Relaxed structures from a DFT study of these cases:
- an O vacancy with added 2 H near the interface of amorphous Al2O3 on amorphous InGa3Zn2O8
- an O vacancy near the interface of amorphous Al2O3 on amorphous InGa3Zn2O8

They can include metastable forms and reference structures, such as a clean host or a free molecule. Learned potentials proposed many of the starting structures, and made any amorphous part.

A periodic cell (Al52Ga30H2In10O157Zn20, charge +3, net moment 1 μB), relaxed in r2SCAN:
271
Lattice="11 0 0 0 11 0 0 0 25.3497" pbc="T T T"
O 7.823 9.384 0.21
Ga 8.279 3.966 0.313
O 0.226 9.893 0.321
In 2.445 3.876 0.523
O 5.462 7.143 0.553
Zn 7.532 0.328 0.683
Zn 3.585 0.649 0.721
Ga 5.465 5.221 0.994
Ga 9.528 9.091 0.967
O 8.907 5.515 1.127
Ga 3.347 7.317 1.067
O 5.79 3.209 1.214
O 3.613 5.442 1.208
O 1.447 7.731 1.249
In 10.952 6.184 1.304
O 8.945 2.848 1.612
O 2.981 2.251 1.701
O 3.268 10.041 1.712
O 0.321 0.973 1.811
Zn 10.879 2.84 1.774
Zn 1.404 9.728 1.945
O 8.942 10.57 2.12
O 6.23 0.358 2.153
O 0.788 4.435 2.314
O 9.813 7.794 2.347
Ga 6.005 2.092 2.627
O 5.977 5.547 2.792
Zn 8.242 6.423 2.776
O 3.902 7.788 2.808
O 7.173 8.037 2.94
Ga 10.223 0.351 3.219
Zn 8.677 3.664 3.322
Ga 5.593 7.31 3.401
Ga 3.828 9.827 3.444
Ga 2.815 1.996 3.489
In 7.251 10.031 3.455
O 0.342 9.822 3.622
O 0.906 6.691 3.843
O 7.256 2.449 3.932
O 4.63 2.549 3.871
Zn 4.763 4.586 3.918
Ga 10.68 8.058 3.971
O 2.851 0.312 4.112
Ga 1.258 4.793 4.085
O 9.981 1.913 4.255
O 8.694 5.268 4.288
Zn 2.737 7.126 4.361
O 5.402 9.731 4.382
O 1.74 2.94 4.588
O 3.091 5.217 4.68
O 8.693 10.706 4.867
O 2.938 8.896 5.05
Zn 1.594 10.337 5.133
Ga 8.295 1.54 5.21
O 5.195 7.225 5.21
Ga 5.485 2.456 5.566
O 5.905 4.266 5.61
O 10.01 8.001 5.643
O 0.511 4.702 5.828
Zn 10.696 2.91 5.872
Ga 4.605 8.854 5.993
O 6.644 1.128 6.084
In 7.808 5.02 6.21
Zn 4.805 5.839 6.42
O 8.737 2.891 6.486
In 2.433 3.867 6.545
Zn 10.752 6.336 6.595
O 4.043 2.44 6.732
In 9.13 9.6 6.67
O 0.553 10.314 6.691
O 4.527 10.457 6.992
O 7.1 9.177 7.185
O 0.957 2.45 7.425
O 1.342 7.077 7.446
Ga 6.309 10.815 7.383
O 9.189 5.771 7.489
O 6.33 6.001 7.648
Zn 1.548 0.594 7.738
O 3.637 5.095 7.747
O 4.225 8.058 7.793
Ga 0.864 8.765 7.766
O 8.866 0.281 8.038
Ga 4.454 1.931 8.443
In 8.043 2.23 8.459
O 10.122 8.903 8.473
O 6.139 1.183 8.682
Zn 2.902 6.724 8.658
Ga 3.87 9.8 8.684
In 6.203 7.833 8.75
O 3.154 0.761 8.905
Ga 5.485 4.834 8.95
O 2.035 9.551 8.899
O 7.155 4.002 9.129
Ga 0.39 2.735 9.195
Zn 8.808 5.116 9.235
O 9.669 3.226 9.496
O 5.51 9.718 9.613
O 0.259 0.889 9.722
O 4.537 3.305 9.657
Ga 9.617 10.919 9.729
O 1.653 3.96 9.768
O 4.899 6.314 9.944
Ga 9.515 7.917 9.886
O 7.786 7.372 9.996
Zn 1.907 0.065 10.357
O 10.069 6.243 10.364
Zn 6.328 0.243 10.542
O 8.238 0.986 10.542
O 2.142 6.963 10.566
Ga 3.109 3.365 10.793
O 9.833 9.48 10.966
In 0.798 5.433 11.085
O 3.026 9.853 11.308
O 2.487 1.789 11.538
In 9.164 2.586 11.599
Zn 7.9 6.299 11.687
Ga 4.486 6.364 11.725
Ga 2.237 8.323 11.827
O 0.031 3.534 11.92
O 5.354 1.063 12.026
O 3.548 4.698 12.018
O 8.29 4.468 12.141
O 6.129 6.851 12.42
Zn 3.697 0.228 12.487
O 10.329 1.145 12.835
Ga 1.115 1.601 12.803
Ga 9.903 9.095 12.785
O 3.537 7.491 12.917
O 8.569 7.81 12.98
O 0.699 8.356 12.967
O 0.707 5.656 13.226
Ga 6.211 1.935 13.346
O 1.994 0.106 13.51
Ga 6.794 8.243 13.454
O 8.059 2.163 13.618
Al 0.097 4.08 13.604
O 6.013 3.74 13.66
Zn 4.111 4.156 13.735
O 6.632 10.029 13.711
Al 7.88 4.094 13.808
O 1.326 2.911 14.071
Al 0.793 7.064 14.209
O 9.786 10.039 14.369
Ga 9.499 0.972 14.55
O 9.634 4.09 14.595
Al 3.79 7.518 14.709
O 7.58 5.589 14.812
O 4.254 5.738 15.01
O 5.566 1.388 15.058
O 5.842 7.614 15.051
O 3.39 9.287 15.093
Al 2.036 10.494 15.131
Al 6.543 10.881 15.218
O 2.158 6.829 15.263
O 10.419 7.293 15.264
O 3.351 3.462 15.504
Al 5.941 5.778 15.557
Al 8.879 6.5 15.666
Al 1.546 2.543 15.826
Al 10.026 8.998 15.807
O 8.137 0.38 15.855
O 10.635 1.919 15.897
Al 2.639 5.175 15.891
O 2.362 0.973 16.037
Al 4.871 2.709 16.114
O 8.37 8.21 16.133
O 0.72 9.667 16.098
O 0.957 4.324 16.194
Al 9.966 3.585 16.345
O 5.912 4.13 16.438
O 5.817 9.859 16.433
Al 6.623 8.253 16.631
Al 4.154 9.414 16.69
O 8.254 2.88 16.887
O 9.122 5.241 16.959
O 4.301 7.728 17.109
O 6.784 6.354 17.167
Al 7.449 4.406 17.288
Al 8.103 1.21 17.425
O 4.457 1.984 17.629
O 2.786 5.383 17.66
O 3.03 10.249 17.655
O 1.684 2.553 17.814
Al 1.288 9.664 17.811
Al 2.824 1.083 17.903
O 10.464 3.479 18.195
Al 1.304 4.381 18.182
Al 3.14 7.026 18.181
O 6.663 0.637 18.287
O 10.368 9.022 18.291
O 1.709 8.017 18.356
O 6.805 8.56 18.409
O 9.479 0.782 18.457
Al 0.055 1.793 18.517
O 0.195 5.834 18.538
O 0.999 0.21 18.63
Al 7.143 6.921 18.833
Al 9.661 4.981 18.864
Al 0.114 7.516 18.989
Al 5.283 1.605 19.173
O 8.826 6.734 19.341
Al 6.421 10.116 19.329
Al 9.535 10.236 19.378
H 5.125 6.008 19.516
O 3.493 1.063 19.646
O 6.084 5.796 19.731
O 4.759 9.397 19.74
O 3.82 6.73 19.848
O 6.211 2.843 20.149
O 1.889 4.328 20.052
O 7.992 10.021 20.192
O 0.504 1.919 20.262
H 8.918 6.785 20.307
Al 0.993 0.176 20.53
O 5.74 0.453 20.544
O 9.809 4.731 20.628
O 2.164 9.807 20.638
O 0.196 7.501 20.731
Al 3.839 10.64 20.666
Al 4.837 8.019 20.827
O 10.455 10.347 20.838
Al 6.033 4.406 20.879
Al 2.98 5.486 20.866
Al 1.339 3.07 21.221
O 4.326 4.471 21.427
O 6.483 8.201 21.392
Al 6.698 1.604 21.608
Al 0.122 5.817 21.59
Al 1.737 8.261 21.65
O 1.875 6.321 21.921
Al 7.606 9.486 21.863
O 8.345 2.351 22.01
O 3.581 8.28 22.018
Al 8.937 4.238 22.128
O 7.246 4.899 22.074
O 1 0.427 22.321
O 2.646 2.452 22.298
O 0.439 4.045 22.386
O 3.938 0.005 22.479
O 9.761 6.021 22.749
O 9.1 9.054 22.735
Al 10.603 10.234 22.666
O 6.945 10.994 22.684
O 5.677 2.497 22.812
Al 4.106 3.303 22.759
Al 2.473 0.815 23.092
O 0.81 8.871 23.096
O 5.008 6.342 23.199
Al 6.593 5.8 23.485
Al 8.809 1.816 23.647
Al 9.264 7.479 23.593
Al 4.209 7.817 23.597
Al 5.366 10.783 23.55
O 10.014 0.553 23.97
O 9.324 3.64 23.95
Al 0.108 3.965 24.107
O 7.588 7.133 24.06
O 5.418 9.089 24.069
O 4.055 3.458 24.488
O 2.125 0.516 24.747
O 2.861 7.953 24.679
Al 5.735 2.591 24.793
O 6.652 4.6 24.826
Al 1.055 8.394 24.848
O 5.137 0.863 24.906
O 7.535 1.935 24.861
O 0.932 5.194 25.008
O 10.293 7.693 25.009
O 0.567 2.598 25.113
Al 6.604 8.221 25.102
Al 0.435 0.743 25.317

A periodic cell (Al52Ga30H2In10O157Zn20, charge +3, net moment 1 μB), relaxed in r2SCAN:
271
Lattice="11 0 0 0 11 0 0 0 25.3497" pbc="T T T"
O 7.85 9.366 0.225
Ga 8.314 3.999 0.344
O 0.269 9.882 0.311
In 2.468 3.87 0.528
O 5.505 7.1 0.615
Zn 7.555 0.309 0.677
Zn 3.606 0.65 0.733
Ga 5.484 5.186 1.026
Ga 9.566 9.087 0.963
Ga 3.398 7.299 1.053
O 5.793 3.184 1.223
O 3.633 5.423 1.241
O 8.953 5.524 1.164
O 1.495 7.726 1.246
In -0.001 6.188 1.328
O 8.96 2.845 1.615
O 2.992 2.244 1.709
O 3.295 10.039 1.714
O 0.347 0.969 1.808
Zn 10.896 2.834 1.773
Zn 1.436 9.698 1.942
O 6.248 0.339 2.144
O 8.97 10.564 2.122
O 0.81 4.422 2.321
O 9.845 7.801 2.351
Ga 6.02 2.068 2.634
O 6.002 5.509 2.821
Zn 8.287 6.426 2.805
O 3.93 7.781 2.805
O 7.196 8.02 2.952
Ga 10.253 0.345 3.213
Zn 8.692 3.649 3.333
Ga 5.615 7.28 3.394
Ga 3.855 9.818 3.443
In 7.273 10.017 3.449
Ga 2.827 1.984 3.495
O 0.371 9.819 3.621
O 0.922 6.681 3.83
O 7.272 2.429 3.933
O 4.644 2.528 3.878
Zn 4.769 4.563 3.931
Ga 10.708 8.06 3.976
O 2.875 0.302 4.117
Ga 1.274 4.781 4.09
O 9.995 1.897 4.256
O 8.715 5.251 4.304
Zn 2.757 7.116 4.342
O 5.425 9.735 4.388
O 1.754 2.929 4.596
O 3.102 5.208 4.691
O 8.699 10.69 4.875
O 2.958 8.882 5.043
Zn 1.621 10.328 5.136
Ga 8.306 1.522 5.213
O 5.218 7.214 5.206
Ga 5.486 2.436 5.577
O 5.909 4.244 5.625
O 10.021 7.989 5.639
O 0.519 4.692 5.828
Zn 10.702 2.9 5.87
Ga 4.625 8.843 5.985
O 6.656 1.122 6.101
In 7.809 5.006 6.213
Zn 4.808 5.833 6.415
O 8.746 2.877 6.486
In 2.436 3.856 6.552
Zn 10.751 6.323 6.593
O 4.039 2.422 6.737
In 9.125 9.579 6.669
O 0.565 10.302 6.685
O 4.53 10.446 6.99
O 7.094 9.16 7.184
O 0.955 2.44 7.425
O 1.35 7.061 7.431
Ga 6.31 10.801 7.388
O 9.188 5.765 7.49
O 6.331 5.988 7.649
Zn 1.55 0.588 7.726
O 3.647 5.082 7.75
O 4.227 8.044 7.784
Ga 0.87 8.75 7.753
O 8.853 0.26 8.044
Ga 4.448 1.916 8.449
In 8.03 2.217 8.449
O 10.126 8.87 8.448
Zn 2.902 6.714 8.649
O 6.131 1.167 8.689
In 6.195 7.82 8.748
Ga 3.865 9.784 8.676
O 3.145 0.744 8.901
Ga 5.475 4.821 8.944
O 2.034 9.526 8.901
O 7.146 3.987 9.13
Ga 0.379 2.721 9.193
Zn 8.798 5.1 9.23
O 9.657 3.212 9.489
O 5.5 9.702 9.614
O 0.246 0.878 9.722
O 4.529 3.291 9.66
Ga 9.599 10.921 9.737
O 1.644 3.949 9.758
O 4.895 6.302 9.942
Ga 9.508 7.898 9.86
O 7.777 7.365 9.994
Zn 1.894 0.05 10.346
O 10.059 6.229 10.354
Zn 6.313 0.229 10.545
O 8.219 0.982 10.545
O 2.134 6.952 10.553
Ga 3.097 3.356 10.789
O 9.812 9.464 10.943
In 0.791 5.422 11.07
O 3.012 9.849 11.307
O 2.471 1.783 11.531
In 9.139 2.591 11.59
Zn 7.877 6.298 11.678
Ga 4.468 6.356 11.72
Ga 2.218 8.318 11.807
O 0.014 3.524 11.907
O 5.333 1.055 12.02
O 3.522 4.695 12.011
O 8.281 4.477 12.15
O 6.108 6.839 12.429
Zn 3.675 0.227 12.484
O 10.304 1.144 12.814
Ga 1.09 1.599 12.787
Ga 9.875 9.079 12.756
O 3.514 7.489 12.903
O 0.674 8.347 12.942
O 8.543 7.796 12.979
O 0.688 5.645 13.207
Ga 6.186 1.939 13.332
O 1.969 0.105 13.502
Ga 6.769 8.241 13.452
O 8.037 2.167 13.614
O 5.994 3.744 13.623
Al 0.07 4.074 13.59
Zn 4.097 4.157 13.728
O 6.604 10.027 13.701
Al 7.852 4.091 13.81
O 1.29 2.899 14.065
Al 0.766 7.056 14.182
O 9.751 10.035 14.328
Ga 9.476 0.968 14.527
O 9.615 4.111 14.595
Al 3.743 7.513 14.692
O 7.542 5.547 14.882
O 5.538 1.398 15.046
O 4.215 5.742 14.995
O 5.827 7.614 15.057
O 3.347 9.27 15.094
Al 2.002 10.488 15.12
O 2.12 6.816 15.243
O 10.398 7.288 15.241
Al 6.511 10.889 15.204
O 3.31 3.457 15.483
Al 5.879 5.806 15.583
Al 8.87 6.493 15.664
O 8.119 0.372 15.832
Al 1.519 2.525 15.82
Al 9.993 8.996 15.758
O 10.604 1.908 15.881
Al 2.597 5.166 15.879
O 2.335 0.956 16.039
Al 4.822 2.705 16.108
O 8.351 8.2 16.105
O 0.665 9.687 16.079
O 0.913 4.3 16.193
Al 9.969 3.586 16.339
O 5.856 4.13 16.412
O 5.777 9.869 16.409
Al 6.614 8.284 16.628
Al 4.125 9.393 16.688
O 8.233 2.894 16.848
O 9.104 5.246 16.98
O 4.301 7.717 17.126
Al 7.426 4.446 17.167
O 6.741 6.346 17.205
Al 8.108 1.217 17.389
O 4.396 1.981 17.621
O 2.762 5.357 17.636
O 3.007 10.224 17.661
O 1.66 2.536 17.823
Al 1.248 9.651 17.789
Al 2.799 1.047 17.912
O 6.644 0.692 18.24
O 10.427 3.464 18.201
Al 1.296 4.369 18.188
Al 3.123 6.999 18.189
O 1.667 7.992 18.228
O 10.358 9.022 18.328
O 6.873 8.652 18.379
O 9.46 0.775 18.46
Al 0.04 1.788 18.535
O 0.186 5.82 18.526
O 0.996 0.204 18.629
Al 7.065 6.99 18.85
Al 9.657 4.991 18.857
Al 0.133 7.506 18.97
Al 5.249 1.651 19.153
H 6.884 3.513 19.227
O 8.767 6.679 19.3
Al 6.478 10.206 19.346
Al 9.528 10.228 19.403
O 3.55 0.963 19.661
O 6.067 3.322 19.771
O 3.553 6.83 19.882
O 4.913 9.435 19.854
O 5.982 6.339 20.025
O 1.838 4.317 20.057
O 0.509 1.897 20.274
H 8.848 6.721 20.266
O 8 10.027 20.253
Al 0.995 0.148 20.524
O 5.953 0.758 20.536
O 9.777 4.725 20.622
O 2.131 9.732 20.6
O 0.232 7.456 20.71
Al 3.766 10.489 20.688
Al 5.924 4.797 20.849
Al 2.915 5.512 20.842
Al 4.983 7.846 20.776
O 10.456 10.349 20.858
Al 1.333 3.055 21.236
O 4.272 4.512 21.424
Al 0.112 5.803 21.591
Al 1.796 8.177 21.638
O 6.463 8.29 21.662
Al 6.787 1.518 21.862
Al 7.646 9.489 21.938
O 1.845 6.27 22.003
O 3.653 8.25 21.975
O 8.378 2.352 22.068
Al 8.926 4.261 22.142
O 7.224 4.905 22.075
O 1.065 0.395 22.306
O 2.67 2.465 22.3
O 0.397 4.01 22.388
O 3.972 10.976 22.455
O 9.748 6.011 22.749
Al 10.663 10.208 22.678
O 5.696 2.539 22.816
Al 4.124 3.347 22.76
O 9.155 9.059 22.785
O 6.947 10.958 22.786
Al 2.524 0.825 23.084
O 0.865 8.841 23.082
O 5.033 6.291 23.248
Al 6.629 5.79 23.527
Al 9.284 7.47 23.619
Al 4.246 7.797 23.559
Al 5.343 10.711 23.594
Al 8.9 1.853 23.716
O 10.08 0.562 23.977
O 9.341 3.667 23.994
Al 0.132 3.975 24.119
O 7.625 7.106 24.127
O 5.391 9.061 24.184
O 4.075 3.464 24.495
O 2.164 0.525 24.737
O 2.899 7.905 24.661
Al 5.753 2.588 24.799
Al 1.101 8.366 24.834
O 5.131 0.867 24.888
O 7.557 1.903 24.853
O 6.689 4.576 24.855
O 0.962 5.196 25.02
O 10.336 7.676 25.016
O 0.587 2.599 25.117
Al 6.622 8.194 25.152
Al 0.48 0.735 25.32

A periodic cell (Al52Ga30H2In10O157Zn20, charge +3, net moment 1 μB), relaxed in r2SCAN:
271
Lattice="11 0 0 0 11 0 0 0 25.3497" pbc="T T T"
O 7.882 9.421 0.196
Ga 8.352 3.944 0.289
O 0.256 9.867 0.292
In 2.461 3.902 0.522
O 5.535 7.139 0.587
Zn 3.582 0.66 0.727
Zn 7.621 0.382 0.807
Ga 9.572 9.094 0.937
Ga 5.492 5.207 1.045
Ga 3.429 7.336 1.016
O 3.643 5.461 1.205
O 8.95 5.483 1.175
In 10.984 6.178 1.246
O 1.504 7.708 1.187
O 5.758 3.19 1.26
O 8.959 2.818 1.62
O 2.964 2.259 1.695
Zn 10.895 2.832 1.736
O 3.286 10.044 1.704
O 0.331 0.962 1.777
Zn 1.43 9.685 1.922
O 8.971 10.558 2.144
O 6.246 0.34 2.188
O 0.826 4.426 2.265
O 9.854 7.797 2.295
Ga 6.003 2.075 2.661
O 5.994 5.534 2.832
Zn 8.282 6.417 2.784
O 3.934 7.793 2.787
O 7.208 8.023 2.963
Ga 10.266 0.354 3.21
Zn 8.68 3.665 3.309
Ga 5.615 7.305 3.409
Ga 3.842 9.819 3.438
Ga 2.815 1.988 3.484
In 7.27 10.011 3.49
O 0.368 9.811 3.6
O 0.916 6.681 3.797
O 7.27 2.445 3.94
O 4.625 2.533 3.891
Zn 4.769 4.573 3.941
Ga 10.694 8.05 3.944
O 2.859 0.303 4.105
Ga 1.262 4.783 4.057
O 9.995 1.886 4.263
O 8.704 5.254 4.3
Zn 2.751 7.114 4.314
O 5.409 9.709 4.387
O 1.733 2.935 4.573
O 3.088 5.208 4.67
O 8.691 10.691 4.896
O 2.942 8.877 5.03
Zn 1.607 10.321 5.129
Ga 8.298 1.527 5.213
O 5.195 7.207 5.212
Ga 5.468 2.437 5.591
O 5.897 4.244 5.632
O 10.004 7.987 5.607
O 0.504 4.7 5.8
Zn 10.69 2.909 5.866
Ga 4.599 8.834 5.991
O 6.639 1.115 6.091
In 7.802 5.003 6.211
Zn 4.799 5.831 6.432
O 8.735 2.876 6.49
In 2.417 3.868 6.538
Zn 10.739 6.329 6.575
O 4.017 2.426 6.74
In 9.118 9.569 6.674
O 0.56 10.296 6.684
O 4.515 10.44 6.987
O 7.084 9.157 7.187
O 0.943 2.451 7.423
O 1.339 7.057 7.426
Ga 6.296 10.798 7.387
O 9.182 5.763 7.485
Zn 1.526 0.593 7.73
O 6.322 5.984 7.66
O 3.627 5.08 7.751
O 4.213 8.04 7.79
Ga 0.865 8.746 7.758
O 8.845 0.253 8.052
O 10.117 8.849 8.44
Ga 4.431 1.92 8.452
In 8.024 2.212 8.456
O 6.117 1.169 8.683
Zn 2.886 6.709 8.655
Ga 3.852 9.784 8.677
In 6.184 7.819 8.756
O 3.131 0.742 8.897
O 2.024 9.518 8.911
Ga 5.474 4.818 8.963
O 7.143 3.984 9.136
Ga 0.375 2.725 9.198
Zn 8.796 5.099 9.229
O 9.651 3.21 9.489
O 5.49 9.706 9.61
O 0.243 0.875 9.712
O 4.521 3.289 9.669
Ga 9.59 10.926 9.747
O 1.645 3.942 9.769
Ga 9.495 7.893 9.861
O 4.895 6.3 9.958
O 7.766 7.357 10.002
Zn 1.892 0.051 10.352
O 10.055 6.227 10.353
Zn 6.299 0.235 10.545
O 8.209 0.986 10.55
O 2.141 6.944 10.565
Ga 3.091 3.347 10.808
O 9.802 9.461 10.941
In 0.785 5.421 11.075
O 3.003 9.843 11.314
O 2.468 1.766 11.544
In 9.132 2.595 11.598
Zn 7.853 6.293 11.692
Ga 4.455 6.359 11.736
Ga 2.214 8.312 11.821
O -0.001 3.535 11.899
O 5.332 1.03 12.044
O 3.528 4.687 12.024
O 8.244 4.464 12.158
Zn 3.676 0.198 12.511
O 6.093 6.839 12.456
O 10.308 1.142 12.814
Ga 1.099 1.563 12.808
Ga 9.867 9.069 12.756
O 3.505 7.489 12.927
O 0.662 8.334 12.942
O 8.529 7.793 12.987
O 0.699 5.635 13.213
Ga 6.191 1.889 13.371
O 1.973 0.078 13.534
Ga 6.761 8.229 13.495
O 8.041 2.137 13.626
Al 0.075 4.062 13.585
O 5.993 3.694 13.67
Zn 4.114 4.157 13.739
Al 7.841 4.073 13.826
O 6.578 10.012 13.755
O 1.296 2.887 14.059
Al 0.764 7.046 14.188
O 9.747 10.035 14.322
Ga 9.47 0.961 14.529
O 9.613 4.079 14.574
Al 3.741 7.512 14.726
O 7.529 5.535 14.895
O 4.219 5.738 15.004
O 5.545 1.372 15.094
O 5.831 7.613 15.107
O 3.366 9.273 15.119
O 10.387 7.284 15.232
Al 2.007 10.471 15.163
O 2.115 6.814 15.255
Al 6.502 10.854 15.268
O 3.315 3.449 15.492
Al 5.874 5.817 15.631
Al 8.855 6.498 15.665
Al 1.538 2.532 15.814
Al 9.988 8.995 15.751
O 8.119 0.352 15.861
O 10.61 1.896 15.89
Al 2.599 5.165 15.886
O 2.341 0.957 16.051
Al 4.831 2.709 16.122
O 8.352 8.209 16.1
O 0.652 9.674 16.101
O 0.921 4.296 16.186
Al 9.973 3.581 16.323
O 5.838 4.148 16.459
O 5.784 9.842 16.503
Al 6.639 8.248 16.701
Al 4.118 9.366 16.733
O 8.216 2.9 16.833
O 9.142 5.223 16.935
O 4.245 7.683 17.13
Al 7.425 4.459 17.188
O 6.803 6.361 17.244
Al 8.106 1.235 17.392
O 4.4 1.974 17.635
O 2.77 5.344 17.642
O 2.958 10.19 17.668
O 1.675 2.537 17.827
Al 1.19 9.596 17.838
Al 2.78 1.021 17.908
O 10.419 3.455 18.176
Al 1.339 4.35 18.218
Al 3.05 7.001 18.205
O 6.659 0.711 18.289
O 1.553 7.929 18.286
O 6.987 8.633 18.433
O 10.343 9.057 18.36
O 9.461 0.823 18.465
Al 0.051 1.793 18.481
O 0.989 0.216 18.628
O 0.261 5.72 18.702
Al 9.644 5.035 18.786
Al 7.352 6.986 18.925
Al 10.914 7.435 19.058
Al 5.223 1.583 19.151
O 9.045 6.697 19.214
Al 6.503 10.164 19.334
H 6.993 3.396 19.393
Al 9.553 10.281 19.397
O 3.524 0.974 19.666
O 4.894 9.436 19.728
O 3.63 6.831 19.868
O 6.236 3.189 20.014
O 1.962 4.3 20.078
O 6.136 6.383 20.052
O 0.482 1.959 20.259
H 9.614 3.294 20.329
O 8.03 10.146 20.253
Al 1.027 0.2 20.509
O 9.336 4.216 20.454
O 5.859 0.663 20.577
O 2.173 9.802 20.595
Al 5.041 7.88 20.695
Al 3.838 10.505 20.696
Al 3.006 5.524 20.844
O 0.387 7.481 20.771
O 10.493 10.381 20.847
Al 6.009 4.851 20.883
Al 1.362 3.089 21.227
O 4.356 4.528 21.424
Al 1.896 8.268 21.596
O 6.431 8.495 21.627
Al 6.721 1.71 21.68
Al 0.324 5.985 21.799
O 3.726 8.359 21.914
Al 7.704 9.577 21.905
O 8.349 2.354 22.087
O 2.038 6.307 22.09
O 7.209 4.919 22.176
O 1.083 0.449 22.294
O 2.655 2.524 22.34
O 0.338 4.116 22.286
Al 8.882 4.275 22.253
O 4.012 0.031 22.474
O 9.72 6.068 22.528
Al 10.71 10.204 22.645
O 9.18 9.072 22.737
O 7.136 0.148 22.831
O 5.675 2.537 22.829
Al 4.132 3.389 22.771
Al 2.541 0.852 23.091
O 0.928 8.872 23.054
O 5.056 6.386 23.206
Al 9.275 7.473 23.533
Al 4.293 7.904 23.512
Al 8.548 1.351 23.561
Al 6.601 5.812 23.596
Al 5.412 10.816 23.59
O 10.026 0.463 23.923
O 9.316 3.871 23.993
Al 0.087 3.928 24.072
O 7.643 7.127 24.115
O 5.463 9.15 24.149
O 4.076 3.506 24.501
O 2.952 7.99 24.633
O 2.146 0.511 24.729
Al 5.738 2.631 24.839
Al 1.129 8.379 24.8
O 5.129 0.912 24.91
O 7.561 1.931 24.898
O 6.655 4.58 24.896
O 0.96 5.161 24.934
O 10.366 7.643 24.915
O 0.543 2.563 25.057
Al 6.653 8.244 25.135
Al 0.448 0.727 25.286
